Relaxed point defects in Nd3InSe6 (P21212)

Each is one defect in a periodic cell, named by the atoms that it adds and removes. Nearby atoms may have rearranged, and its site needn't be the most stable one. Unless it was free, the lattice is the bulk crystal's, which may come from another functional.

Se in place of one Nd atom (In12Nd35Se73, charge -3), relaxed in r2SCAN:
120
Lattice="0 0 12.4576 14.3919 0 0 0 17.6411 0" pbc="T T T"
In 7.166 8.917 0.789
Nd 3.58 7.001 1.033
Nd 10.779 10.669 1.041
Nd 14.033 13.569 1.034
In 7.225 0.009 1.064
Se 4.509 0.41 1.083
Se 13.017 1.486 1.057
Se 9.799 3.824 1.063
Nd 0.561 3.924 1.052
Se 5.575 4.385 1.064
Nd 11.671 6.284 1.053
Se 0.263 6.941 1.067
Se 8.755 6.864 1.071
Se 13.799 10.529 1.079
Se 5.533 10.843 1.09
Se 8.817 13.276 1.05
Se 4.724 14.057 1.051
Se 1.417 16.183 1.078
Se 9.935 17.305 1.06
Se 12.831 15.572 3.041
Se 7.529 1.829 3.136
Nd 10.809 1.879 3.131
Se 1.583 2.01 3.135
Nd 4.485 2.578 3.146
Se 12.744 4.42 3.128
Nd 7.763 4.905 3.136
Se 2.605 5 3.119
Se 5.799 7.297 3.122
In 0.03 8.825 3.115
Se 8.597 10.34 3.135
Se 11.794 12.599 3.129
Nd 6.585 12.744 3.095
Nd 9.931 15.048 3.125
Nd 3.597 15.71 3.128
Se 11.645 8.424 3.167
Se 2.699 9.047 3.162
Se 1.623 13.228 3.18
Se 6.917 15.863 3.156
In 0.032 17.59 3.168
In 7.174 8.818 4.925
Nd 2.688 11.356 5.087
In 7.207 0.003 5.209
Se 4.477 0.342 5.21
Se 13.017 1.482 5.195
Se 9.802 3.793 5.215
Nd 0.556 3.93 5.201
Se 5.583 4.358 5.215
Nd 11.678 6.249 5.204
Se 8.781 6.814 5.224
Se 0.255 6.96 5.217
Nd 3.561 6.975 5.18
Se 14.059 10.604 5.222
Nd 10.801 10.679 5.185
Se 5.604 10.834 5.223
Se 8.804 13.285 5.201
Nd 13.871 13.694 5.163
Se 4.604 13.842 5.224
Se 1.354 16.175 5.244
Se 9.935 17.302 5.202
Se 5.813 7.307 7.246
Se 12.765 15.633 7.231
Se 7.532 1.816 7.286
Nd 10.824 1.862 7.282
Se 1.587 2.02 7.287
Nd 4.486 2.562 7.27
Se 12.749 4.406 7.279
Nd 7.764 4.886 7.284
Se 2.592 4.998 7.264
Se 11.668 8.47 7.285
In 0.022 8.795 7.295
Se 2.708 9.13 7.277
Se 8.586 10.328 7.256
Se 11.763 12.606 7.262
Nd 6.619 12.752 7.3
Se 1.626 13.158 7.268
Nd 9.884 15.067 7.279
Nd 3.574 15.722 7.29
Se 6.882 15.839 7.289
In 0.018 17.62 7.302
In 7.177 8.825 9.106
Se 4.494 0.376 9.347
Nd 11.676 6.246 9.349
Nd 3.597 6.901 9.338
Nd 10.796 10.682 9.345
Se 5.597 10.836 9.348
Nd 13.778 13.707 9.273
Se 1.356 16.183 9.338
In 7.233 0.016 9.358
Se 13.016 1.479 9.37
Se 9.792 3.789 9.362
Nd 0.555 3.927 9.361
Se 5.589 4.349 9.358
Se 8.777 6.809 9.352
Se 0.241 6.956 9.351
Se 14.071 10.632 9.378
Se 8.802 13.295 9.376
Se 4.606 13.877 9.372
Se 9.946 17.302 9.359
Nd 2.675 11.348 9.497
Se 1.64 13.716 11.204
Se 2.706 8.832 11.336
Se 7.531 1.836 11.442
Nd 10.81 1.883 11.441
Se 1.589 1.988 11.435
Nd 4.493 2.579 11.446
Se 12.749 4.429 11.438
Se 2.612 4.967 11.437
Se 5.837 7.309 11.392
Se 11.65 8.434 11.401
Se 8.59 10.347 11.37
Se 11.806 12.6 11.412
Nd 9.927 15.05 11.447
Se 6.927 15.865 11.415
Nd 7.768 4.913 11.453
In 0.026 8.832 11.483
Nd 6.533 12.729 11.481
Se 12.805 15.587 11.458
Nd 3.738 15.909 11.468
In 14.375 17.617 11.495
Se 2.392 11.733 12.235

Se in place of one Nd atom (In12Nd35Se73, charge -2, atomic moments summing to 0.7 μB), relaxed in r2SCAN:
120
Lattice="0 0 12.4576 14.3919 0 0 0 17.6411 0" pbc="T T T"
In 7.194 8.86 0.777
In 7.197 -0.002 1.047
Nd 0.559 3.93 1.048
Nd 11.677 6.277 1.049
Nd 3.569 7.005 1.041
Se 13.917 10.598 1.041
Nd 10.814 10.681 1.031
Se 9.916 17.294 1.044
Se 4.476 0.384 1.059
Se 13.005 1.488 1.051
Se 9.796 3.802 1.056
Se 5.569 4.379 1.052
Se 8.77 6.822 1.055
Se 0.27 6.964 1.054
Se 8.793 13.27 1.051
Nd 13.92 13.631 1.098
Se 4.746 14.098 1.093
Se 1.371 16.177 1.067
Se 5.528 10.805 1.172
Se 7.512 1.819 3.126
Nd 10.795 1.868 3.13
Se 1.578 2.014 3.136
Nd 4.478 2.571 3.129
Se 12.744 4.431 3.122
Nd 7.76 4.89 3.13
Se 2.598 5.003 3.11
Se 5.81 7.298 3.101
Se 11.662 8.456 3.147
In 0.043 8.865 3.09
Se 8.557 10.321 3.082
Se 11.773 12.611 3.135
Nd 6.604 12.761 3.136
Nd 9.903 15.066 3.118
Se 12.791 15.607 3.102
Se 6.882 15.849 3.14
In 14.38 17.629 3.144
Se 2.715 9.056 3.16
Se 1.607 13.247 3.157
Nd 3.524 15.757 3.168
In 7.16 8.809 4.955
Nd 2.682 11.366 5.069
In 7.191 0.007 5.204
Se 4.461 0.35 5.212
Se 13.007 1.486 5.206
Se 9.795 3.789 5.21
Nd 0.549 3.941 5.201
Se 5.575 4.357 5.206
Nd 11.68 6.261 5.199
Se 8.781 6.811 5.211
Se 0.257 6.982 5.202
Nd 3.56 6.973 5.167
Se 14.056 10.618 5.21
Nd 10.785 10.682 5.184
Se 5.6 10.84 5.223
Se 8.808 13.273 5.198
Nd 13.866 13.7 5.187
Se 4.586 13.848 5.212
Se 9.916 17.295 5.205
Se 1.329 16.184 5.251
Se 5.816 7.306 7.234
Se 8.584 10.326 7.243
Se 7.513 1.811 7.278
Nd 10.804 1.863 7.282
Se 1.579 2.025 7.286
Nd 4.475 2.569 7.274
Se 12.743 4.42 7.276
Nd 7.76 4.879 7.278
Se 2.588 5.013 7.26
Se 11.671 8.478 7.283
In 0.025 8.806 7.28
Se 2.713 9.152 7.271
Se 11.776 12.603 7.275
Nd 6.618 12.763 7.284
Se 1.643 13.148 7.286
Nd 9.889 15.062 7.285
Se 12.778 15.614 7.277
Nd 3.555 15.737 7.283
Se 6.878 15.839 7.274
In 14.39 17.631 7.313
In 7.196 8.804 9.111
Se 4.472 0.358 9.345
Nd 11.682 6.251 9.344
Nd 3.583 6.924 9.326
Nd 10.787 10.684 9.336
Se 5.619 10.818 9.303
Nd 13.826 13.675 9.315
Se 4.585 13.876 9.346
In 7.21 -0.001 9.351
Se 13.009 1.484 9.369
Se 9.794 3.786 9.36
Nd 0.553 3.939 9.356
Se 5.576 4.361 9.354
Se 8.786 6.795 9.351
Se 0.255 6.978 9.351
Se 14.095 10.63 9.375
Se 8.782 13.275 9.368
Se 1.349 16.153 9.354
Se 9.928 17.29 9.358
Nd 2.746 11.345 9.492
Se 2.689 8.92 11.335
Se 7.509 1.818 11.433
Nd 10.792 1.872 11.434
Se 1.579 1.998 11.428
Nd 4.478 2.576 11.435
Se 12.747 4.434 11.434
Nd 7.761 4.889 11.439
Se 2.604 4.993 11.432
Se 5.83 7.319 11.39
Se 11.644 8.449 11.4
Se 8.557 10.343 11.38
Se 11.793 12.6 11.409
Se 1.663 13.421 11.402
Nd 9.899 15.035 11.435
Se 6.887 15.848 11.409
Nd 3.626 15.871 11.428
In 0.001 8.837 11.471
Nd 6.469 12.707 11.466
Se 12.809 15.57 11.451
In 14.361 17.623 11.465
Se 3.313 11.802 12.417

Se in place of one In atom (In11Nd36Se73, charge +3), loosely relaxed in r2SCAN:
120
Lattice="0 0 12.4576 14.3919 0 0 0 17.6411 0" pbc="T T T"
In 7.194 8.819 0.381
Nd 0.431 3.952 0.936
Nd 3.568 6.905 0.947
Nd 10.823 10.729 0.943
Nd 13.961 13.684 0.929
Nd 11.625 6.318 1.022
Se 0.305 6.997 1.018
Se 14.09 10.64 1.018
Nd 2.772 11.322 1.021
In 7.198 17.639 1.029
Se 4.458 0.298 1.052
Se 12.943 1.559 1.129
Se 9.751 3.855 1.064
Se 5.523 4.312 1.064
Se 8.708 6.865 1.064
Se 5.687 10.777 1.063
Se 8.87 13.322 1.059
Se 4.644 13.785 1.066
Se 1.451 16.078 1.131
Se 9.938 17.341 1.053
Se 7.554 1.793 3.142
Nd 10.739 1.948 3.109
Nd 4.634 2.417 3.144
Se 12.726 4.508 3.107
Se 2.48 4.692 3.077
Nd 7.72 4.89 3.137
Se 5.68 7.181 3.064
Se 11.671 8.547 3.096
In 0.001 8.819 3.082
Se 2.723 9.092 3.092
Se 8.717 10.46 3.064
Nd 6.676 12.75 3.137
Se 11.913 12.951 3.077
Se 1.668 13.13 3.104
Nd 9.753 15.223 3.138
Nd 3.654 15.693 3.114
Se 6.837 15.846 3.139
Se 1.619 2.254 3.162
Se 12.768 15.377 3.155
Se 0.006 0.001 3.726
In 7.198 8.821 4.514
Se 13.092 1.492 5.114
Se 1.307 16.147 5.12
In 7.196 0 5.243
Se 4.441 0.275 5.233
Se 9.778 3.822 5.228
Se 5.526 4.303 5.207
Nd 11.621 6.306 5.154
Nd 3.569 6.914 5.208
Se 8.711 6.852 5.195
Se 0.304 7.018 5.167
Se 14.089 10.623 5.168
Nd 10.825 10.722 5.21
Se 5.683 10.789 5.193
Nd 2.772 11.333 5.157
Se 8.869 13.338 5.206
Se 4.617 13.818 5.227
Se 9.952 17.364 5.23
Nd 0.479 4.012 5.272
Nd 13.917 13.63 5.271
Se 12.681 4.416 7.228
Se 2.553 4.982 7.248
Se 5.712 7.232 7.207
Se 11.669 8.494 7.234
Se 2.726 9.145 7.234
Se 8.681 10.407 7.203
Se 11.841 12.658 7.248
Se 1.713 13.225 7.228
Se 7.474 1.808 7.295
Se 1.51 1.955 7.262
Nd 4.427 2.524 7.299
Nd 7.697 4.883 7.287
In 0.001 8.821 7.258
Nd 6.698 12.756 7.288
Nd 9.965 15.116 7.298
Se 12.884 15.687 7.258
Se 6.919 15.83 7.293
Nd 10.669 1.904 7.369
Nd 3.725 15.735 7.373
In 0.002 -0.001 7.994
In 7.198 8.82 8.708
Nd 0.508 3.928 9.327
Nd 11.616 6.287 9.306
Nd 3.54 6.914 9.303
Se 0.27 6.996 9.311
Se 14.125 10.643 9.315
Nd 10.853 10.723 9.3
Nd 2.778 11.35 9.309
Nd 13.884 13.71 9.324
Se 4.475 0.317 9.382
Se 12.895 1.602 9.415
Se 9.727 3.829 9.377
Se 5.515 4.325 9.357
Se 8.708 6.847 9.356
Se 5.683 10.79 9.354
Se 8.88 13.316 9.36
Se 4.666 13.809 9.373
Se 1.497 16.037 9.416
Se 9.917 17.323 9.38
In 7.195 17.639 9.379
Se 7.479 1.812 11.448
Se 1.516 1.972 11.402
Nd 4.43 2.538 11.438
Se 12.677 4.499 11.39
Nd 7.697 4.884 11.444
Se 2.542 4.984 11.386
Se 5.711 7.227 11.356
Se 11.671 8.501 11.39
In 0.001 8.818 11.392
Se 2.723 9.136 11.388
Se 8.682 10.409 11.353
Se 11.848 12.654 11.386
Nd 6.694 12.751 11.442
Se 1.719 13.143 11.387
Nd 9.962 15.104 11.439
Se 12.877 15.666 11.396
Se 6.914 15.825 11.449
Nd 10.734 1.913 11.473
Nd 3.661 15.723 11.476
In 0.002 17.639 12.014

Se in place of one In atom (In11Nd36Se73, charge +2, atomic moments summing to 0.7 μB), loosely relaxed in r2SCAN:
120
Lattice="0 0 12.4576 14.3919 0 0 0 17.6411 0" pbc="T T T"
In 7.196 8.819 0.394
Nd 0.485 3.942 0.994
Nd 11.636 6.302 1.015
Nd 3.559 6.906 0.976
Se 0.299 7.005 1.015
Se 14.094 10.634 1.014
Nd 10.833 10.733 0.974
Nd 2.756 11.339 1.019
Nd 13.908 13.697 0.991
In 7.197 17.639 1.038
Se 4.466 0.31 1.06
Se 12.938 1.57 1.132
Se 9.752 3.844 1.067
Se 5.531 4.319 1.059
Se 8.718 6.856 1.058
Se 5.674 10.783 1.054
Se 8.863 13.319 1.058
Se 4.644 13.795 1.065
Se 1.454 16.069 1.136
Se 9.927 17.327 1.059
Se 7.523 1.797 3.137
Nd 10.724 1.922 3.112
Nd 4.552 2.481 3.144
Se 12.728 4.493 3.108
Se 2.527 4.872 3.078
Nd 7.719 4.886 3.136
Se 5.708 7.208 3.059
Se 11.67 8.521 3.088
In 0.002 8.821 3.085
Se 2.724 9.116 3.087
Se 8.686 10.431 3.057
Nd 6.674 12.751 3.135
Se 11.867 12.764 3.078
Se 1.664 13.147 3.107
Nd 9.844 15.156 3.142
Nd 3.671 15.717 3.115
Se 6.872 15.841 3.135
Se 1.598 2.101 3.184
Se 12.795 15.536 3.175
Se 0.009 0.003 3.703
In 7.198 8.82 4.541
Se 13.083 1.491 5.112
Se 1.315 16.144 5.117
In 7.198 -0.001 5.225
Se 4.455 0.289 5.224
Se 9.783 3.813 5.224
Nd 0.529 3.994 5.22
Se 5.533 4.313 5.209
Nd 11.635 6.299 5.158
Se 8.721 6.844 5.199
Nd 3.563 6.912 5.167
Se 0.301 7.014 5.168
Se 14.094 10.628 5.17
Nd 10.831 10.727 5.167
Se 5.672 10.795 5.197
Nd 2.759 11.342 5.158
Se 8.861 13.325 5.209
Nd 13.863 13.648 5.216
Se 4.611 13.825 5.223
Se 9.939 17.35 5.224
Se 12.711 4.408 7.216
Se 2.561 4.982 7.242
Se 5.719 7.231 7.205
Se 11.671 8.489 7.239
In 0.001 8.821 7.249
Se 2.723 9.15 7.235
Se 8.673 10.408 7.202
Se 11.833 12.657 7.243
Se 1.682 13.234 7.211
Se 7.479 1.808 7.297
Se 1.515 1.951 7.264
Nd 4.433 2.526 7.293
Nd 7.706 4.884 7.287
Nd 6.686 12.754 7.286
Nd 9.96 15.114 7.292
Se 12.878 15.691 7.258
Se 6.916 15.831 7.295
Nd 10.679 1.895 7.359
Nd 3.714 15.743 7.363
In 0.001 -0.001 8.005
In 7.197 8.82 8.709
Nd 0.518 3.928 9.33
Nd 11.632 6.279 9.307
Nd 3.55 6.918 9.302
Se 0.277 6.995 9.305
Se 14.116 10.645 9.309
Nd 10.843 10.722 9.301
Nd 2.76 11.359 9.307
Nd 13.875 13.712 9.326
In 7.196 -0.001 9.378
Se 4.474 0.32 9.38
Se 12.895 1.606 9.414
Se 9.74 3.823 9.374
Se 5.522 4.321 9.358
Se 8.719 6.846 9.355
Se 5.673 10.792 9.354
Se 8.871 13.316 9.355
Se 4.653 13.815 9.372
Se 1.497 16.033 9.416
Se 9.918 17.32 9.379
Se 7.485 1.817 11.445
Se 1.52 1.967 11.413
Nd 4.436 2.537 11.442
Se 12.706 4.489 11.4
Nd 7.705 4.888 11.442
Se 2.552 4.982 11.387
Se 5.718 7.227 11.359
Se 11.673 8.496 11.386
In 0 8.819 11.389
Se 2.72 9.144 11.384
Se 8.675 10.409 11.355
Nd 6.69 12.748 11.44
Se 11.844 12.656 11.389
Se 1.69 13.153 11.398
Nd 9.956 15.1 11.439
Se 12.874 15.673 11.406
Se 6.908 15.821 11.444
Nd 10.736 1.906 11.477
Nd 3.658 15.731 11.481
In 0.002 17.639 12.051

Nd in place of one Se atom (In12Nd37Se71, charge +1), relaxed in r2SCAN:
120
Lattice="0 0 12.4576 14.3919 0 0 0 17.6411 0" pbc="T T T"
In 7.359 8.863 0.619
Se 5.572 10.879 0.827
Nd 3.471 6.682 0.854
Nd 2.612 11.493 0.875
In 7.186 0.01 1.018
Se 4.455 0.322 1.032
Se 9.778 3.808 1.041
Nd 0.493 3.903 1.003
Se 5.54 4.278 1
Se 8.809 13.277 1.044
Nd 13.833 13.699 1.02
Se 4.6 13.874 1.031
Se 9.898 17.31 1.035
Se 12.925 1.548 1.065
Nd 11.677 6.361 1.071
Se 8.728 6.755 1.054
Se 0.393 7.038 1.073
Se 14.171 10.594 1.092
Nd 10.794 10.681 1.059
Se 1.404 16.075 1.085
Se 7.471 1.803 3.104
Nd 10.763 1.872 3.124
Se 1.515 1.95 3.076
Nd 4.416 2.507 3.109
Se 12.736 4.485 3.086
Nd 7.74 4.786 3.103
Se 2.513 4.943 3.078
Se 5.581 7.015 3.089
Se 11.563 8.541 3.093
In 1.134 8.978 3.084
Nd 4.831 9.56 3.117
Se 8.243 10.232 3.106
Se 11.762 12.616 3.091
Nd 6.645 12.894 3.115
Se 1.62 13.183 3.095
Nd 9.917 15.102 3.113
Se 12.8 15.647 3.083
Nd 3.57 15.767 3.134
Se 6.881 15.86 3.108
In 14.358 17.618 3.616
Nd 11.678 6.359 5.107
Se 0.396 7.037 5.091
Se 14.168 10.594 5.09
Nd 10.8 10.686 5.123
In 7.187 0.014 5.193
Se 4.457 0.323 5.195
Se 12.925 1.548 5.224
Se 9.777 3.808 5.178
Nd 0.492 3.901 5.151
Se 5.536 4.279 5.206
Se 8.731 6.749 5.152
Se 8.811 13.281 5.179
Nd 13.833 13.701 5.153
Se 4.597 13.88 5.208
Se 1.403 16.077 5.23
Se 9.899 17.311 5.19
Nd 3.47 6.664 5.312
Nd 2.6 11.502 5.315
Se 5.574 10.897 5.391
In 7.389 8.887 5.531
Se 1.526 1.954 7.221
Se 12.747 4.536 7.21
Se 5.809 7.307 7.244
Se 11.684 8.516 7.215
In 0.037 8.819 7.197
Se 2.761 9.126 7.212
Se 11.825 12.591 7.205
Se 12.809 15.649 7.228
Se 7.492 1.812 7.269
Nd 10.752 1.883 7.274
Nd 4.445 2.508 7.285
Se 2.552 4.92 7.345
Nd 7.746 4.858 7.271
Se 8.616 10.403 7.308
Nd 6.654 12.872 7.33
Se 1.603 13.247 7.305
Nd 9.938 15.097 7.252
Nd 3.573 15.787 7.288
Se 6.896 15.858 7.275
In 14.349 17.637 7.757
In 7.214 0.009 9.34
Se 4.466 0.314 9.342
Se 9.785 3.822 9.339
Nd 0.474 3.895 9.307
Se 5.551 4.357 9.334
Nd 11.682 6.294 9.315
Se 8.778 6.828 9.33
Se 0.307 7.015 9.313
Nd 3.534 6.969 9.313
In 7.113 8.78 9.295
Se 14.103 10.628 9.317
Nd 10.92 10.696 9.321
Se 5.628 10.87 9.334
Nd 2.718 11.338 9.321
Se 8.873 13.289 9.336
Nd 13.817 13.717 9.317
Se 4.575 13.85 9.346
Se 9.92 17.3 9.339
Se 12.915 1.559 9.369
Se 1.392 16.106 9.389
Se 2.552 4.919 11.285
Se 8.616 10.403 11.345
Se 1.603 13.239 11.349
Se 7.493 1.815 11.405
Nd 10.756 1.879 11.432
Se 1.525 1.957 11.385
Nd 4.445 2.508 11.391
Se 12.745 4.535 11.42
Nd 7.749 4.859 11.395
Se 5.805 7.302 11.387
Se 11.685 8.517 11.42
In 0.036 8.823 11.433
Se 2.759 9.126 11.416
Se 11.819 12.588 11.439
Nd 6.655 12.862 11.365
Nd 9.939 15.093 11.433
Se 12.808 15.649 11.398
Nd 3.576 15.779 11.436
Se 6.899 15.847 11.405
In 14.372 17.622 11.925

Nd in place of one Se atom (In12Nd37Se71, charge +3), loosely relaxed in r2SCAN:
120
Lattice="0 0 12.4576 14.3919 0 0 0 17.6411 0" pbc="T T T"
In 7.207 8.876 0.471
Nd 0.322 4.243 0.781
Nd 3.631 7.011 0.944
Se 13.126 1.574 0.992
Nd 11.578 6.368 1.026
Nd 10.818 10.74 1.03
Se 4.434 0.361 1.09
Se 9.787 3.866 1.07
Se 5.539 4.369 1.109
Se 8.703 6.887 1.078
Se 0.334 7.094 1.068
Se 14.099 10.663 1.063
Se 5.643 10.797 1.097
Nd 2.742 11.375 1.071
Se 8.852 13.333 1.09
Nd 13.834 13.713 1.121
Se 4.657 13.808 1.115
Se 1.497 15.946 1.055
Se 10.072 17.338 1.071
In 7.405 17.597 1.064
Nd 1.63 1.05 1.477
Se 2.26 3.639 2.92
Se 7.724 1.806 3.138
Nd 10.872 1.935 3.148
Se 12.738 4.512 3.082
Nd 7.774 4.943 3.149
Se 5.677 7.204 3.102
Se 11.665 8.508 3.114
Se 2.718 9.124 3.131
Se 8.637 10.392 3.069
Se 11.829 12.606 3.129
Se 6.882 15.872 3.139
Nd 4.927 2.382 3.218
In 14.379 8.892 3.156
Nd 6.694 12.747 3.17
Se 1.645 13.146 3.178
Nd 10.001 15.088 3.175
Nd 3.625 15.609 3.229
Se 12.841 15.674 3.231
In 0.041 0.073 3.826
In 7.173 8.829 4.608
Se 0.366 6.958 5.122
Se 4.423 0.303 5.229
Se 9.761 3.846 5.213
Nd 0.419 3.929 5.24
Se 5.521 4.374 5.206
Nd 11.625 6.319 5.169
Se 8.722 6.879 5.231
Se 14.105 10.636 5.236
Nd 10.805 10.737 5.174
Se 5.652 10.793 5.234
Nd 2.751 11.375 5.235
Se 8.843 13.33 5.237
Nd 13.828 13.711 5.248
Se 9.922 17.323 5.239
Nd 3.604 7.047 5.282
Se 4.66 13.81 5.283
In 7.217 17.582 5.264
Se 12.885 1.593 5.379
Se 1.46 16.001 5.438
Se 2.555 5.026 7.216
Se 5.742 7.283 7.249
Se 11.676 8.523 7.223
Se 8.663 10.41 7.24
Se 7.452 1.827 7.283
Nd 10.637 1.898 7.317
Se 1.537 2.035 7.259
Nd 4.439 2.555 7.295
Se 12.677 4.53 7.284
Nd 7.712 4.917 7.291
In 0.007 8.817 7.261
Se 2.725 9.162 7.292
Nd 6.682 12.738 7.328
Se 11.815 12.654 7.283
Se 1.661 13.142 7.329
Nd 9.92 15.118 7.319
Se 12.812 15.64 7.346
Se 6.884 15.831 7.342
Nd 3.676 15.723 7.379
In 0.093 17.566 7.42
In 7.213 8.879 8.81
Se 12.955 1.61 9.304
Nd 0.497 4.057 9.256
Nd 11.572 6.374 9.293
Nd 3.563 6.97 9.319
Se 0.283 7.05 9.338
Se 14.09 10.652 9.339
Nd 10.833 10.756 9.33
In 7.182 0.034 9.399
Se 4.461 0.352 9.409
Se 9.707 3.846 9.379
Se 5.54 4.361 9.358
Se 8.691 6.867 9.381
Se 5.647 10.811 9.401
Nd 2.747 11.382 9.385
Se 8.84 13.328 9.395
Nd 13.853 13.693 9.391
Se 4.651 13.819 9.426
Se 1.395 16.142 9.433
Se 9.902 17.352 9.41
In 14.184 0.074 11.08
Se 1.542 2.091 11.287
Se 12.617 4.572 11.316
Nd 10.778 1.973 11.447
Nd 4.513 2.62 11.434
Se 2.576 5.063 11.399
Se 5.737 7.282 11.374
Se 11.671 8.524 11.423
In 14.389 8.905 11.412
Se 2.725 9.159 11.431
Se 8.653 10.413 11.372
Se 7.482 1.832 11.501
Nd 7.721 4.922 11.468
Se 11.825 12.65 11.453
Nd 6.68 12.746 11.489
Se 1.649 13.15 11.459
Nd 9.932 15.101 11.461
Se 12.824 15.605 11.483
Nd 3.657 15.683 11.486
Se 6.878 15.858 11.491

Nd in place of one Se atom (In12Nd37Se71, charge +5), relaxed in r2SCAN:
120
Lattice="0 0 12.4576 14.3919 0 0 0 17.6411 0" pbc="T T T"
In 7.288 8.88 0.422
Nd 0.43 4.062 0.822
Nd 3.681 7.075 0.879
Se 4.487 0.286 1.048
Se 9.747 3.873 1.017
Nd 11.63 6.343 1.003
Se 8.733 6.87 1.05
Se 14.147 10.647 0.988
Nd 10.878 10.737 0.974
Se 5.697 10.786 1.037
Nd 2.806 11.356 1.009
Se 8.881 13.323 1.018
Nd 13.926 13.67 0.985
Se 4.696 13.809 1.044
Se 1.502 16.143 1.026
Se 9.971 17.346 1.027
In 7.255 17.617 1.006
Se 13.034 1.579 1.058
Se 5.474 4.363 1.099
Se 0.422 7.011 1.062
Nd 0.553 0.453 2.977
Nd 10.734 2.022 3.047
Se 8.7 10.416 3.011
Se 12.881 15.823 2.954
Nd 4.822 2.345 3.109
Se 1.994 3.022 3.07
Se 12.763 4.556 3.081
Nd 7.734 4.947 3.126
Se 5.704 7.229 3.057
Se 11.709 8.53 3.073
In 0.029 8.883 3.071
Se 2.761 9.151 3.079
Nd 6.715 12.728 3.118
Se 11.904 12.67 3.067
Se 1.694 13.172 3.081
Nd 9.958 15.062 3.068
Nd 3.71 15.615 3.136
Se 6.959 15.846 3.135
Se 7.673 1.78 3.155
In 7.237 8.851 4.531
Se 13.003 1.758 5.027
Se 5.474 4.361 5.129
Nd 11.62 6.346 5.134
Se 0.426 7.032 5.093
Nd 10.864 10.753 5.124
Nd 13.958 13.648 5.136
Se 1.364 16.24 5.147
Se 4.364 0.29 5.193
Se 9.758 3.878 5.188
Se 8.727 6.883 5.196
Se 14.149 10.652 5.165
Se 5.689 10.783 5.185
Nd 2.801 11.362 5.156
Se 8.89 13.329 5.182
Se 4.668 13.807 5.215
In 12.655 16.909 5.231
Se 10.025 17.333 5.203
In 7.044 17.617 5.224
Nd 0.485 4.127 5.316
Nd 3.69 7.101 5.269
Se 7.503 1.813 7.212
Se 1.537 2.058 7.224
Se 2.603 5.056 7.203
Se 5.777 7.304 7.243
Se 11.733 8.527 7.2
In 0.056 8.838 7.237
Se 8.717 10.42 7.178
Se 11.892 12.708 7.211
Se 1.681 13.188 7.225
Nd 10.711 2.033 7.302
Nd 4.451 2.57 7.259
Se 12.695 4.53 7.256
Nd 7.688 4.932 7.252
Se 2.767 9.197 7.258
Nd 6.704 12.729 7.263
Nd 9.901 15.085 7.309
Nd 3.626 15.706 7.277
Se 6.926 15.835 7.263
Se 12.92 15.75 7.451
In 0.205 0.089 8.105
In 7.29 8.89 8.781
In 7.199 0.043 9.34
Se 4.473 0.334 9.326
Se 9.711 3.846 9.35
Nd 0.547 4.016 9.311
Se 5.537 4.334 9.338
Nd 11.622 6.349 9.301
Se 8.735 6.853 9.341
Se 0.325 7.03 9.306
Nd 3.602 6.954 9.3
Se 14.15 10.637 9.315
Nd 10.889 10.745 9.266
Se 5.695 10.813 9.342
Nd 2.813 11.395 9.31
Se 8.881 13.317 9.342
Se 4.684 13.84 9.332
Se 9.926 17.365 9.33
Se 12.944 1.643 9.392
Nd 13.93 13.606 9.368
Se 1.506 15.995 9.466
Se 12.668 4.523 11.346
Se 5.782 7.305 11.324
Se 8.713 10.419 11.308
Se 7.485 1.841 11.439
Nd 10.704 1.931 11.418
Se 1.545 2.027 11.363
Nd 4.456 2.554 11.433
Nd 7.691 4.929 11.428
Se 2.596 5.035 11.401
Se 11.727 8.518 11.396
In 0.056 8.821 11.39
Se 2.77 9.186 11.361
Nd 6.707 12.741 11.413
Se 11.868 12.661 11.384
Se 1.718 13.175 11.412
Nd 9.955 15.128 11.405
Se 12.88 15.625 11.391
Nd 3.768 15.742 11.438
Se 6.93 15.833 11.401
In 14.378 0.021 11.693
